Relaxed crystal structures

CsBeSbSe3 (Cmc21), relaxed in r2SCAN+rVV10:
{"group": "Cmc2_1", "cell": {"a": 3.993, "b": 15.392, "c": 11.176}, "sites": [["Cs", "4a", 0, 0.2303, 0], ["Be", "4a", 0, 0.0467, 0.4612], ["Sb", "4a", 0, 0.4803, 0.713], ["Se", "4a", 0, 0.1001, 0.647], ["Se", "4a", 0, 0.1364, 0.3068], ["Se", "4a", 0, 0.4621, 0.4332]]}

CsBeSbSe3 (P21/c), relaxed in r2SCAN+rVV10:
{"group": "P2_1/c", "cell": {"a": 9.044, "b": 8.914, "c": 11.997, "beta": 130.11}, "sites": [["Cs", "4e", 0.4162, 0.9103, 0.6272], ["Be", "4e", -0.0403, 0.1417, -0.0443], ["Sb", "4e", 0.0209, 0.1438, 0.2546], ["Se", "4e", 0.8015, -0.0034, 0.0105], ["Se", "4e", 0.1095, 0.3163, 0.1316], ["Se", "4e", 0.7505, 0.21, 0.7228]]}
